Relaxed structures: Fe3Ca on amorphous HfO2

The learned potential PET-MAD made the oxide and the electrode by melting and quenching. DFT then relaxed the atoms toward forces of 0.1 eV/Å.

A periodic stack of oxide and electrode (Ca15Fe46Hf42O84), relaxed in r2SCAN:
187
Lattice="10.5 0 0 0 10.5 0 0 0 24.6312" pbc="T T T"
O 8.696 2.846 0.243
Hf 3.84 5.548 0.231
Hf 5.274 10.479 0.371
O 1.026 1.981 0.893
O 6.87 9.02 0.902
Hf 6.803 6.866 1.019
O 0.064 7.593 1.161
O 8.851 0.544 1.58
O 3.292 4.077 1.618
O 0.44 4.465 1.567
O 5.402 5.579 1.635
O 2.913 6.711 1.706
O 1.7 9.842 1.693
O 4.494 9.301 1.828
Hf 10.228 9.483 1.933
O 5.876 1.002 2.126
O 8.488 6.322 2.241
Hf 1.816 3.071 2.414
Hf 10.462 6.101 2.562
Hf 2.933 8.539 2.772
O 6.427 7.485 2.968
Hf 6.622 9.484 2.955
Hf 3.992 5.412 3.207
O 8.75 8.755 3.226
Hf 8.911 1.719 3.27
O 2.811 1.584 3.422
O 1.037 7.546 3.603
O 10.363 0.157 3.664
Hf 4.805 1.608 3.689
O 0.213 2.733 3.725
O 5.069 3.641 3.836
O 2.143 4.607 3.904
O 7.89 3.256 4.092
O 3.944 7.315 4.095
O 7.663 0.471 4.162
Hf 8.001 6.973 4.229
O 5.095 10.184 4.248
O 9.58 5.509 4.34
O 2.288 9.56 4.579
Hf 1.337 0.924 4.949
O 7.154 8.683 5.093
O 6.501 5.879 5.268
Hf 9.05 9.844 5.296
Hf 9.679 3.728 5.387
Hf 6.36 3.803 5.473
O 9.703 1.597 5.616
O 9.641 7.89 5.584
Hf 1.203 8.076 5.564
O 5.636 1.81 5.692
Hf 2.523 4.427 5.877
Hf 4.626 6.645 5.93
O 2.41 2.326 6.008
Hf 5.999 10.135 6.073
O 0.532 9.975 6.263
O 2.434 6.574 6.37
O 4.828 8.634 6.547
O 0.562 4.476 6.593
O 8.117 3.775 6.664
O 4.563 4.453 6.706
O 7.918 10.184 6.942
Ca 4.151 2.166 7.688
Ca 8.156 1.65 7.982
Ca 0.977 0.011 8.478
Ca 9.419 4.646 8.534
Ca 8.169 8.381 8.505
Ca 4.394 8.904 8.719
Ca 1.895 6.333 8.842
Ca 5.196 5.245 8.897
Fe 5.779 0.862 9.887
Fe 2.057 2.533 10.112
Fe 6.749 3.368 10.188
Fe 0.109 8.229 10.168
Fe 10.19 2.005 10.377
Fe 3.453 0.595 10.556
Fe 6.144 7.682 10.619
Fe 4.496 2.947 10.749
Fe 7.528 5.702 10.669
Fe 2.334 8.782 10.672
Fe 9.281 10.122 10.661
Fe 0.769 4.303 10.989
Fe 9.844 6.159 11.074
Fe 7.855 1.578 11.176
Fe 3.101 4.754 11.295
Fe 3.913 7.129 11.277
Fe 1.171 0.311 11.391
Fe 8.931 3.799 11.412
Fe 8.429 7.908 11.564
Fe 6.925 9.862 11.554
Fe 5.444 5.364 11.795
Fe 1.562 6.643 11.889
Fe 4.625 9.381 11.9
Fe 5.329 1.324 12.338
Fe 2.846 2.075 12.458
Fe 6.659 3.463 12.617
Fe 0.146 8.818 12.567
Fe 9.587 0.756 12.731
Fe 0.509 2.615 12.736
Fe 6.339 7.561 13.004
Fe 7.937 5.498 13.092
Fe 2.529 8.675 13.065
Fe 10.308 5.099 13.192
Fe 4.345 3.725 13.323
Fe 2.036 4.439 13.414
Fe 7.413 1.182 13.531
Fe 3.611 6.193 13.531
Fe 8.253 9.331 13.53
Fe 1.263 0.349 13.73
Fe 3.671 0.163 13.841
Fe 8.814 3.133 13.76
Fe 9.445 7.231 13.895
Fe 5.989 9.915 14.037
Fe 5.818 5.448 14.279
Fe 1.388 6.807 14.348
Fe 4.439 8.169 14.417
Ca 2.183 2.456 15.4
Ca 5.93 2.432 15.464
Ca 9.259 0.631 15.7
Ca 9.941 4.976 15.982
Ca 7.073 7.75 16.231
Ca 2.093 9.239 16.16
Ca 3.696 5.69 16.613
O 5.701 1.56 17.604
O 8.473 10.493 17.824
O 6.106 8.843 18.056
O 0.041 4.974 18.217
Hf 4.23 2.712 18.298
O 7.736 6.59 18.329
Hf 6.629 0.148 18.638
O 2.982 4.423 18.612
O 4.867 6.524 18.568
Hf 1.182 3.344 18.653
Hf 10.16 10.405 18.873
O 2.708 1.785 19.152
O 10.306 1.902 19.167
O 1.635 9.737 19.201
Hf 9.234 5.885 19.42
O 5.433 3.942 19.486
Hf 6.364 7.519 19.528
O 9.891 8.3 19.538
O 7.33 1.438 20.099
O 8.651 4.049 20.087
Hf 4.072 5.471 20.06
O 4.979 0.269 20.168
Hf 1.316 7.99 20.316
Hf 3.047 0.232 20.445
O 2.272 6.248 20.475
O 7.125 9.333 20.478
Hf 6.875 3.298 20.643
O 1.032 3.433 20.749
O 9.751 0.157 20.864
O 7.962 6.874 20.974
O 10.403 6.148 21.108
O 3.046 8.803 21.092
Hf 9.861 2.252 21.212
O 5.044 6.984 21.173
Hf 8.938 8.756 21.512
O 3.482 4.239 21.635
Hf 6.491 0.434 21.859
O 5.489 2.291 22.002
Hf 1.465 4.996 22.007
O 0.521 8.604 21.986
O 2.589 1.079 22.208
O 7.03 4.566 22.184
O 8.036 2.132 22.334
O 9.854 3.966 22.515
Hf 8.752 5.766 22.633
Hf 4.069 8.007 22.714
O 8.044 10.017 22.818
Hf 3.723 2.717 22.954
O 5.169 9.736 22.997
O 0.049 1.592 23.201
O 2.636 6.515 23.288
O 9.104 7.641 23.259
O 2.042 3.736 23.646
O 0.245 5.729 23.739
Hf 6.936 3.43 23.838
O 2.441 9.027 23.831
Hf 0.696 7.747 23.876
O 4.96 3.873 24.135
Hf 1.736 0.404 24.224
Hf 8.806 0.832 24.159
O 6.662 1.252 24.166
O 5.148 7.025 24.18
Hf 0.092 3.541 24.401
O 7.695 5.374 24.402
O 10.364 9.844 24.477
O 3.645 1.178 24.57

A periodic stack of oxide and electrode (Ca15Fe46Hf42O84), relaxed in r2SCAN:
187
Lattice="10.5 0 0 0 10.5 0 0 0 23.3495" pbc="T T T"
O 8.896 8.169 0.029
Hf 5.222 3.306 0.07
O 0.298 0.937 0.179
O 4.469 1.079 0.301
Hf 6.467 0.246 0.41
O 6.363 8.77 0.535
Hf 2.157 7.367 0.738
O 0.633 5.82 0.778
O 3.471 8.928 0.976
O 6.796 2.181 1.056
O 8.332 0.101 1.409
O 3.666 3.171 1.502
O 9.223 3.523 1.694
O 3.796 6.479 1.682
O 6.572 6.725 1.742
Hf 9.892 1.537 1.835
O 5.795 4.318 1.785
O 2.231 0.544 1.889
Hf 9.426 8.723 1.9
Hf 5.074 8.187 1.981
O 0.946 8.382 1.985
O 5.555 10.308 2.316
Hf 3.98 1.336 2.368
O 9.186 6.724 2.483
Hf 10.263 5.049 2.576
Hf 7.245 3.286 2.746
Hf 3.999 4.756 2.743
O 1.939 4.983 3.041
O 10.286 10.418 2.984
O 7.971 8.748 3.339
O 8.437 1.742 3.51
O 0.461 2.536 3.498
Hf 1.646 9.646 3.533
Hf 7.326 6.692 3.613
O 5.897 1.926 3.713
Hf 7.185 0.093 3.764
O 8.206 4.789 3.773
O 5.569 7.927 3.929
O 3.496 2.83 4.048
O 3.419 0.173 4.061
O 2.943 8.084 4.122
O 5.413 5.184 4.189
O 0.324 8.009 4.377
Hf 1.773 3.622 4.744
O 0.222 5.156 4.718
Hf 10 1.433 5.063
Hf 4.567 1.329 5.333
Hf 1.642 6.804 5.255
O 5.856 10.244 5.256
O 0.748 10.262 5.327
O 8.537 10.492 5.336
O 8.311 7.057 5.425
Hf 4.368 8.641 5.545
Hf 9.511 8.742 5.741
O 2.916 5.119 5.752
O 9.149 3.044 5.995
O 1.215 2.303 6.08
Hf 9.172 5.096 6.082
Hf 5.157 4.951 6.184
O 5.094 2.875 6.515
O 7.117 4.898 6.524
O 5.187 7.05 6.485
O 2.681 7.944 6.632
O 3.778 0.128 6.726
Ca 1.643 10.012 7.349
Ca 7.373 2.73 7.451
Ca 7.23 7.085 7.459
Fe 0.061 2.649 7.697
Fe 10.497 6.867 7.783
Ca 2.72 5.99 8.072
Ca 3.987 1.885 8.368
Fe 9.47 8.808 8.427
Fe 9.344 0.658 8.616
Fe 7.053 10.198 8.626
Fe 10.175 4.804 8.886
Fe 1.559 3.308 9.459
Fe 5.027 4.579 9.513
Fe 8.981 6.662 9.766
Fe 0.8 1.128 9.942
Fe 9.326 2.777 9.93
Fe 7.601 4.67 9.91
Ca 5.515 7.368 9.941
Fe 6.256 2.585 10.196
Fe 0.548 7.561 10.209
Fe 7.934 8.784 10.271
Ca 2.847 9.15 10.417
Fe 5.463 0.276 10.621
Fe 7.859 0.76 10.617
Fe 1.635 5.446 10.651
Fe 10.045 9.738 10.708
Fe 3.094 1.397 11.002
Fe 3.417 3.792 11.091
Fe 1.102 2.752 11.701
Fe 5.956 4.752 11.735
Fe 3.748 6.111 11.714
Fe 7.589 6.687 11.768
Fe 7.724 3.115 11.968
Ca 9.814 4.904 12.131
Fe 6.31 8.983 12.11
Fe 5.052 2.416 12.246
Fe 9.737 7.764 12.235
Fe 9.506 1.501 12.258
Fe 1.664 7.169 12.462
Fe 8.498 9.747 12.716
Fe 4.328 0.18 12.798
Fe 6.845 0.943 12.888
Fe 4.031 8.307 12.902
Ca 1.182 10.292 12.988
Fe 1.97 4.661 13.081
Fe 2.879 2.315 13.29
Fe 5.703 6.617 13.274
Fe 4.283 4.416 13.524
Fe 0.485 2.788 13.97
Fe 6.406 3.53 14.046
Fe 7.792 5.307 13.963
Fe 7.915 7.689 14.005
Fe 3.191 6.467 14.129
Fe 8.472 2.422 14.255
Fe 5.945 9.075 14.332
Ca 5.033 1.398 15.274
Ca 0.118 6.423 15.398
Ca 2.768 9.052 15.575
Ca 8.8 10.253 15.595
Ca 5.681 6.277 16.033
Ca 2.64 3.867 16.123
O 8.812 2.008 16.395
Hf 8.219 4.191 16.424
O 6.704 0.105 16.515
O 3.933 0.004 16.718
O 4.056 7.778 17.017
O 4.307 5.032 17.329
O 1.606 5.522 17.305
O 10.486 10.407 17.271
O 1.934 2.03 17.388
O 4.983 2.286 17.461
O 7.215 5.539 17.529
Hf 5.404 9.306 17.482
O 9.948 3.918 17.635
Hf 7.129 1.688 17.665
O 9.573 6.956 17.824
Hf 10.408 1.87 17.928
Hf 3.456 1.163 18.295
Hf 3.159 6.485 18.251
Hf 10.484 8.797 18.409
Hf 5.098 3.922 18.807
Hf 0.115 5.457 18.755
O 8.691 1.249 18.922
O 6.092 8.069 18.915
O 1.421 7.412 18.998
Hf 7.726 6.865 19.069
O 6.11 0.3 19.182
O 6.848 2.982 19.363
O 8.748 8.735 19.351
O 3.855 2.501 19.741
O 3.511 4.962 19.741
O 0.751 2.19 19.767
O 8.838 5.303 19.892
O 6.059 5.398 20.024
O 3.771 7.469 20.024
O 0.546 9.563 20.237
O 1.07 4.912 20.403
Hf 7.363 1.244 20.625
Hf 5.142 9.155 20.554
Hf 2.339 3.344 20.903
Hf 2.006 8.216 20.921
O 7.769 7.461 21.146
Hf 7.487 4.293 21.162
O 8.801 2.753 21.268
O 0.134 7.166 21.305
Hf 4.408 5.907 21.396
Hf 9.34 8.722 21.405
O 3.447 9.626 21.512
O 8.924 0.223 21.583
Hf 10.463 1.648 21.612
O 2.137 1.469 21.781
O 6.309 2.614 21.817
O 6.324 10.348 21.76
O 5.404 7.559 21.958
O 3.713 4.067 22.209
O 2.621 6.647 22.234
O 0.678 3.46 22.334
Hf 0.013 5.351 22.251
O 6.039 5.139 22.6
O 8.564 5.324 22.624
O 1.333 8.925 22.793
Hf 7.096 6.995 23.046
Hf 2.472 0.083 23.18

A periodic stack of oxide and electrode (Ca15Fe46Hf42O84), relaxed in r2SCAN:
187
Lattice="10.5 0 0 0 10.5 0 0 0 24.2219" pbc="T T T"
O 6.518 0.712 0.143
O 1.202 0.823 0.134
Hf 0.731 4.179 0.069
Hf 2.785 10.014 0.068
O 1.867 5.819 0.816
O 7.131 5.093 0.916
O 9.739 5.681 0.907
Hf 5.91 9.158 0.915
O 4.308 5.426 1.143
O 8.156 2.386 1.181
O 2.541 3.38 1.295
O 4.942 2.674 1.445
Hf 10.123 1.041 1.465
Hf 0.659 7.499 1.539
O 4.129 0.1 1.573
O 10.393 3.171 1.613
O 7.538 7.78 1.634
O 10.016 9.279 1.577
O 2.133 8.982 1.679
Hf 6.465 1.561 2.095
Hf 8.677 4.267 2.104
Hf 5.892 6.334 2.068
O 4.878 8.105 2.375
O 6.958 10.13 2.485
O 1.304 1.109 2.654
Hf 3.334 1.731 2.655
Hf 2.933 5.029 2.7
O 2.068 6.938 2.978
Hf 8.57 8.995 2.988
O 9.941 7.276 3.283
O 9.326 0.58 3.379
O 7.311 5.489 3.373
Hf 3.253 8.91 3.419
O 7.428 2.864 3.516
O 5.234 1.388 3.712
O 4.712 5.709 3.708
O 3.584 3.354 3.841
O 9.598 4.536 3.946
O 3.045 0.386 4.288
O 1.794 4.979 4.533
O 1.343 9 4.478
Hf 0.811 0.46 4.557
Hf 8.682 6.316 4.721
O 7.949 8.163 4.742
Hf 6.159 4.254 4.782
Hf 1.412 7.026 5.008
O 4.693 8.972 5.147
Hf 8.166 1.606 5.151
O 1.297 2.346 5.184
Hf 4.265 6.976 5.421
Hf 4.903 0.463 5.451
Hf 0.194 4.036 5.622
O 6.904 0.193 5.674
O 9.749 0.421 5.825
Hf 3.063 3.346 5.897
O 7.295 5.413 5.92
O 6.605 2.767 5.984
O 4.536 4.765 6.069
O 10.231 6.121 6.07
O 9.219 2.909 6.354
O 2.672 7.11 6.641
O 3.974 1.771 6.665
Ca 6.949 8.73 6.787
O 1.657 4.112 7.072
Ca 7.682 3.987 7.696
Ca 9.975 0.802 8.019
Ca 4.542 5.67 8.232
Ca 2.811 8.696 8.257
Ca 10.104 7.277 8.638
Ca 4.821 1.352 9.069
Ca 1.239 4.084 9.258
Fe 5.55 8.706 9.56
Fe 7.241 6.906 9.735
Fe 7.795 9.315 9.958
Fe 8.765 3.162 10.204
Fe 2.011 0.054 10.426
Fe 6.5 4.459 10.445
Fe 4.066 3.904 10.533
Fe 2.755 6.365 10.503
Fe 0.118 1.722 10.592
Fe 10.038 9.854 10.633
Fe 8.897 5.384 10.663
Fe 8.01 1.093 10.762
Fe 5.107 6.582 10.855
Fe 1.347 8.281 11.036
Fe 3.89 8.683 11.293
Fe 2.314 2.291 11.396
Fe 9.038 7.651 11.435
Fe 0.555 6.165 11.639
Fe 6.13 0.071 11.8
Fe 5.753 2.463 11.863
Fe 6.562 8.302 11.921
Fe 3.818 0.562 12.046
Fe 10.44 3.882 11.961
Fe 2.347 4.526 12.169
Fe 7.133 6.017 12.288
Fe 7.909 3.667 12.411
Fe 0.87 0.197 12.507
Fe 4.922 4.825 12.483
Fe 9.541 1.702 12.627
Fe 8.635 9.88 12.575
Fe 2.68 6.809 12.819
Fe 2.348 9.09 13.217
Fe 9.276 5.708 13.285
Fe 0.1 8.047 13.335
Fe 3.747 2.886 13.355
Fe 5.095 7.028 13.451
Fe 7.454 1.558 13.614
Fe 1.184 2.556 13.601
Fe 4.63 9.361 13.7
Fe 8.117 7.763 13.822
Fe 5.188 1.145 14.067
Fe 0.962 5.115 14.063
Fe 6.872 9.757 14.115
Fe 2.744 0.739 14.201
Fe 9.464 3.428 14.377
Fe 3.477 5.223 14.371
Ca 6.354 4.244 14.918
Ca 10.232 0.04 15.26
Ca 2.346 7.57 15.781
Ca 2.761 3.057 16.131
Ca 5.721 7.939 16.139
Ca 9.26 6.578 16.248
Ca 6.588 0.797 16.678
O 0.848 6.905 17.496
O 4.251 4.117 17.61
O 3.799 7.795 17.602
O 0.717 10.134 17.631
O 6.465 6.372 17.813
O 1.306 3.005 17.953
O 9.373 4.981 17.973
O 6.083 9.401 18.111
O 6.791 2.626 18.193
O 8.931 8.23 18.221
Hf 0.854 4.941 18.323
Hf 7.487 4.652 18.518
Hf 4.322 5.962 18.478
Hf 0.383 8.414 18.634
Hf 0.911 1.276 18.818
Hf 4.719 2.643 18.886
Hf 4.12 9.371 18.886
O 3.308 0.884 19.025
O 9.446 1.267 19.11
Hf 7.187 7.909 19.104
O 2.615 5.528 19.496
O 5.589 4.656 19.725
O 2.15 8.941 19.705
O 5.124 7.552 19.846
Hf 7.668 1.724 19.902
O 7.901 6.138 20.108
O 0.358 4.521 20.267
O 5.641 1.665 20.42
O 7.942 3.572 20.423
O 0.181 7.389 20.445
O 3.472 3.087 20.592
O 1.357 1.548 20.748
O 7.252 8.886 20.869
O 4.533 9.858 20.859
Hf 3.527 1.104 21.224
Hf 2.2 4.493 21.302
Hf 9.644 5.853 21.366
Hf 6.511 4.688 21.568
Hf 1.579 8.411 21.632
O 8.007 0.92 21.719
O 10.409 9.831 21.663
Hf 5.353 8.28 21.804
O 3.36 7.367 21.865
O 2.301 10.236 22.258
Hf 8.567 9.45 22.373
Hf 0.429 1.211 22.533
O 6.038 6.425 22.453
O 8.234 5.065 22.615
O 0.783 5.474 22.572
O 9.166 7.504 22.7
O 3.658 4.952 22.797
O 1.891 3.082 22.912
O 6.064 3.281 22.953
O 3.912 1.391 23.233
O 9.792 2.79 23.176
Hf 7.728 2.011 23.419
O 6.926 8.7 23.396
O 1.693 8.076 23.716
O 4.351 8.759 23.713
O 9.2 0.384 23.825
Hf 4.037 3.229 23.937
Hf 7.651 6.644 23.909
Hf 3.461 6.707 23.871

A periodic stack of oxide and electrode (Ca15Fe46Hf42O84), relaxed in r2SCAN:
187
Lattice="10.5 0 0 0 10.5 0 0 0 24.16" pbc="T T T"
O 8.865 0.327 0.019
O 4.01 0.067 0.125
O 8.221 8.4 0.055
Hf 5.06 3.972 0.208
Hf 2.566 1.531 0.334
Hf 3.106 6.734 0.547
Hf 6.884 6.889 0.501
O 8.022 2.742 0.797
O 0.803 0.685 0.888
O 8.746 6.009 0.95
O 10.369 3.974 1.051
O 6.471 10.161 1.213
O 1.301 6.118 1.378
O 5.043 2.396 1.477
O 6.43 5.043 1.518
O 4.954 7.355 1.498
O 2.678 8.539 1.47
O 10.478 8.936 1.481
O 3.733 5.003 1.611
Hf 4.499 9.415 1.761
O 2.275 2.842 1.874
Hf 6.87 1.555 2.046
Hf 8.556 9.215 1.972
Hf 8.538 4.29 2.133
O 3.086 0.48 2.379
O 7.313 7.75 2.488
Hf 1.274 4.477 2.624
Hf 1.368 9.891 2.672
O 8.152 0.305 3.123
Hf 5.066 5.676 3.153
O 7.487 2.991 3.305
Hf 3.681 2.35 3.355
O 10.073 3.696 3.531
O 5.529 1.311 3.68
O 8.211 5.527 3.739
O 4.793 9.172 3.719
O 9.453 8.606 3.883
O 0.383 0.624 4.003
O 3.348 6.241 3.951
O 5.009 3.879 4.07
O 2.266 3.695 4.25
O 1.942 8.756 4.213
O 0.638 5.89 4.325
Hf 7.779 7.384 4.471
O 5.875 6.723 4.772
O 2.993 1.398 4.988
Hf 6.538 2.769 5.103
Hf 5.857 10.337 5.062
Hf 9.143 10.47 5.095
Hf 9.501 4.779 5.224
Hf 3.66 7.968 5.155
Hf 1.086 2.101 5.346
Hf 0.584 7.736 5.409
O 7.41 9.17 5.551
Hf 2.28 5.41 5.697
O 9.032 6.646 5.92
O 7.854 3.86 6.111
O 9.892 1.386 6.33
O 0.537 3.887 6.252
O 5.766 1.433 6.386
O 4.634 9.384 6.37
O 10.109 9.178 6.489
O 3.811 6.41 6.583
Ca 5.827 5.577 7.071
O 0.981 6.382 7.072
Ca 3.649 1.089 7.175
Ca 8.07 2.373 7.943
Ca 6.313 9.375 8.042
Ca 9.462 7.326 8.116
Ca 0.288 0.129 8.191
Ca 2.824 7.387 8.439
Ca 0.929 4.326 8.565
Fe 5.128 1.725 9.573
Fe 6.089 4.134 9.661
Fe 3.927 9.971 9.71
Fe 6.878 6.568 9.797
Fe 3.718 3.836 10.1
Fe 7.932 8.711 10.204
Fe 8.745 0.474 10.314
Fe 2.684 1.456 10.337
Fe 9.754 2.743 10.5
Fe 0.765 7.455 10.525
Fe 4.632 6.112 10.585
Fe 1.694 9.69 10.648
Fe 8.27 4.738 10.7
Fe 5.465 8.394 10.81
Fe 6.368 0.141 10.907
Fe 7.329 2.414 10.91
Fe 1.556 3.345 11.229
Fe 2.348 5.76 11.352
Fe 0.031 5.14 11.451
Fe 9.117 7.042 11.528
Fe 3.171 8.057 11.624
Fe 10.009 9.399 11.59
Fe 4.983 2.439 11.741
Fe 0.48 1.208 11.876
Fe 6.045 4.713 11.94
Fe 4.033 10.444 11.947
Fe 6.874 7.035 12.202
Fe 7.732 9.317 12.491
Fe 3.723 4.337 12.618
Fe 8.573 1.08 12.657
Fe 9.691 3.308 12.84
Fe 0.909 7.849 12.817
Fe 2.883 1.916 12.866
Fe 4.685 6.573 13.07
Fe 1.849 10.117 13.059
Fe 5.996 0.834 13.177
Fe 7.192 3.022 13.2
Fe 8.22 5.262 13.202
Fe 5.476 8.931 13.275
Fe 1.529 3.937 13.461
Fe 10.492 5.764 13.796
Fe 2.451 6.213 13.839
Fe 8.989 7.724 13.844
Fe 9.94 9.991 13.908
Fe 3.297 8.458 14.032
Fe 3.88 0.221 14.525
Ca 1.128 1.553 15.063
Ca 4.871 3.178 15.058
Ca 7.228 10.295 15.386
Ca 8.698 3.379 15.689
Ca 1.033 8.436 15.731
Ca 1.478 4.816 16.315
Ca 4.662 7.233 16.399
O 8.072 1.311 16.873
O 5.13 2.134 17.483
O 7.471 4.037 17.498
O 10.411 8.786 17.622
Hf 9.718 0.258 17.673
Hf 3.224 1.811 17.809
O 0.089 5.388 17.996
O 2.597 3.742 18.055
O 5.107 5.536 18.171
O 2.821 7.106 18.189
O 5.34 8.702 18.211
Hf 6.996 2.246 18.307
O 7.941 7.232 18.484
Hf 9.939 7.168 18.626
O 2.806 0.096 18.802
O 8.112 10.039 18.824
Hf 6.978 5.394 18.879
O 8.984 2.271 19.208
Hf 3.385 5.238 19.172
Hf 3.544 8.724 19.173
Hf 10.454 3.778 19.276
O 10.499 0.196 19.547
Hf 6.802 8.691 19.593
O 6.538 1.252 20.058
O 6.529 3.799 20.122
O 8.858 4.914 20.054
O 1.521 5.137 20.408
O 6.449 6.77 20.411
O 0.089 7.489 20.394
O 1.131 2.56 20.497
Hf 8.733 0.718 20.585
O 3.869 3.829 20.718
O 3.612 6.683 20.655
Hf 1.514 0.492 20.822
O 4.985 8.925 20.782
O 2.293 9.022 20.813
O 3.514 1.088 21.263
Hf 5.27 2.277 21.286
O 7.745 9.55 21.376
Hf 1.675 7.086 21.507
Hf 7.83 4.353 21.794
Hf 2.178 3.743 21.893
O 10.219 0.341 22.014
O 8.493 2.287 22.017
Hf 5.184 6.979 21.964
Hf 3.953 9.869 22.406
O 5.725 0.649 22.532
O 6.166 3.448 22.719
O 9.576 4.412 22.837
O 7.09 5.988 22.809
O 3.294 7.882 22.919
O 1.96 10.405 22.898
O 1.828 5.496 22.987
O 0.436 7.689 23.147
O 1.138 2.521 23.199
O 3.59 3.004 23.326
O 5.799 8.416 23.296
Hf 7.158 9.953 23.268
O 4.616 5.779 23.492
Hf 9.671 2.343 23.695
Hf 0.183 9.696 23.7
Hf 10.431 5.836 24.06

A periodic stack of oxide and electrode (Ca15Fe46Hf42O84), relaxed in r2SCAN:
187
Lattice="10.5 0 0 0 10.5 0 0 0 24.5352" pbc="T T T"
O 1.619 3.384 0.084
Hf 5.03 10.27 0.102
O 8.496 5.452 0.193
Hf 8.27 1.172 0.598
Hf 1.911 1.464 0.558
Hf 0.284 8.738 0.723
O 10.07 2.155 1.086
O 6.76 2.528 1.202
O 7.471 7.565 1.411
O 9.214 9.992 1.426
O 1.412 10.259 1.492
O 6.717 10.434 1.628
O 1.917 7.866 1.654
O 10.469 4.875 1.825
O 2.788 5.383 1.795
O 6.536 5.075 1.855
O 4.191 9.945 1.922
O 9.965 7.411 2.09
Hf 8.492 5.769 2.253
O 1.921 2.199 2.547
Hf 1.288 6.268 2.764
Hf 8.158 8.84 2.838
Hf 0.05 3.069 2.909
O 4.64 2.057 3.013
O 8.566 3.824 3.038
Hf 2.56 9.299 3.019
Hf 6.28 3.462 3.061
Hf 5.561 0.298 3.335
O 7.898 6.911 3.839
O 1.421 4.295 3.989
O 4.682 4.386 3.998
O 6.974 1.758 4.112
Hf 3.151 3.054 4.068
O 2.133 7.581 4.13
O 6.834 9.474 4.328
O 9.408 9.154 4.395
O 4.152 9.727 4.41
O 9.957 2.015 4.484
O 1.357 9.981 4.489
O 10.396 6.259 4.58
O 7.055 4.498 4.806
Hf 0.517 8.148 5.374
O 2.245 1.909 5.475
Hf 8.434 5.9 5.535
Hf 8.071 2.675 5.551
Hf 0.566 0.893 5.734
Hf 5.324 4.661 5.95
O 4.883 6.637 5.924
Hf 4.931 8.563 5.908
Hf 1.153 5.016 5.963
O 9.48 4.226 6.147
Hf 8.272 9.48 6.133
O 3.087 4.511 6.21
O 8.746 0.967 6.498
O 9.004 7.603 6.498
O 1.366 6.847 6.708
O 6.529 3.066 6.79
O 0.162 9.642 6.761
O 6.492 9.125 6.986
O 3.782 8.731 7.434
Ca 3.289 2.5 7.457
Ca 3.282 6.426 7.914
Ca 1.831 9.449 8.373
Ca 10.123 3.78 8.62
Ca 8.966 0.662 8.859
Ca 6.723 3.943 8.868
Ca 8.676 7.262 8.864
Ca 5.54 9.148 9.17
Fe 1.558 1.924 9.685
Fe 2.254 4.362 10.189
Fe 4.16 3.014 10.315
Fe 0.433 5.889 10.259
Fe 4.774 5.422 10.41
Fe 3.741 0.742 10.543
Fe 0.969 8.113 10.713
Fe 6.121 1.472 10.823
Fe 2.826 6.61 10.888
Fe 9.445 9.372 10.874
Fe 1.437 10.468 11.027
Fe 8.185 2.744 11.172
Fe 3.323 9.02 11.155
Fe 10.16 1.417 11.419
Fe 6.956 6.194 11.491
Fe 9.003 4.978 11.595
Fe 0.456 3.659 11.747
Fe 5.977 3.788 11.757
Fe 7.253 8.578 11.815
Fe 2.308 2.295 11.932
Fe 4.889 7.453 11.938
Fe 9.589 7.252 12.004
Fe 7.995 0.393 12.093
Fe 5.266 10.08 12.291
Fe 3.535 4.442 12.362
Fe 1.271 5.802 12.476
Fe 4.476 1.981 12.706
Fe 0.105 9.696 12.839
Fe 1.952 8.097 12.884
Fe 2.855 0.127 13.056
Fe 6.79 2.022 13.403
Fe 9.319 2.781 13.355
Fe 5.592 5.661 13.447
Fe 7.533 4.31 13.46
Fe 0.782 1.375 13.65
Fe 3.425 6.458 13.815
Fe 8.063 6.579 13.784
Fe 8.644 8.849 13.762
Fe 9.961 5.095 13.855
Fe 6.163 7.975 14.005
Fe 3.956 8.799 14.099
Fe 6.712 10.301 14.154
Fe 5.107 3.581 14.334
Fe 0.09 7.396 14.32
Fe 9.133 0.628 14.377
Fe 1.473 9.511 14.772
Ca 1.982 3.772 15.088
Ca 4.128 0.774 15.793
Ca 8.012 2.785 15.999
Ca 5.527 5.938 16.33
Hf 0.718 0.747 16.461
Ca 8.103 9.39 16.505
Ca 9.266 6.167 16.739
Ca 2.298 7.407 16.657
O 2.265 1.977 16.828
O 7.369 4.898 16.858
Hf 3.307 3.177 18.216
O 0.644 6.69 18.15
O 10.314 10.334 18.184
O 4.274 0.713 18.305
O 9.537 4.405 18.305
O 8.735 7.975 18.259
O 7.78 2.216 18.41
O 7.148 10.246 18.411
O 5.455 3.348 18.525
O 5.164 8.188 18.514
O 2.162 8.823 18.496
Hf 7.508 4.246 18.673
Hf 0.83 4.851 18.941
Hf 0.227 8.471 18.994
O 3.15 4.959 19.207
Hf 8.812 0.672 19.26
Hf 5.865 1.458 19.296
Hf 3.857 9.448 19.341
Hf 7.001 8.296 19.381
O 7.091 6.123 19.482
O 1.635 2.976 19.595
O 8.489 9.49 20.499
O 5.606 9.987 20.518
O 2.363 0.364 20.708
O 9.973 1.523 20.722
O 8.096 4.015 20.699
O 7.383 1.3 20.814
O 4.693 2.129 20.794
O 1.094 5.769 20.915
O 0.619 8.484 20.994
Hf 3.062 5.267 21.144
O 3.473 8.296 21.074
O 4.958 5.919 21.166
Hf 1.347 2.039 21.343
Hf 6.969 5.57 21.433
O 6.693 7.859 21.453
Hf 7.103 10.039 21.947
Hf 8.566 2.522 21.976
O 2.869 3.526 22.161
O 8.724 6.274 22.249
Hf 2.144 9.505 22.19
Hf 0.117 6.986 22.371
O 10.45 3.242 22.47
O 6.429 3.629 22.492
Hf 4.807 7.601 22.489
Hf 4.727 2.51 22.691
O 5.888 0.891 23.146
O 3.333 6.329 23.059
O 8.444 0.625 23.22
O 1.426 0.758 23.16
O 6.202 6.12 23.446
O 3.81 9.217 23.446
O 1.285 8.291 23.524
O 9.413 8.285 23.698
O 6.332 8.873 23.673
O 0.794 5.676 23.781
O 8.378 3.092 23.958
Hf 7.732 7.345 24.018
O 4.611 3.978 24.318
Hf 10.192 4.069 24.325
O 3.776 1.388 24.41
Hf 6.661 4.239 24.53
Hf 2.849 4.96 24.462
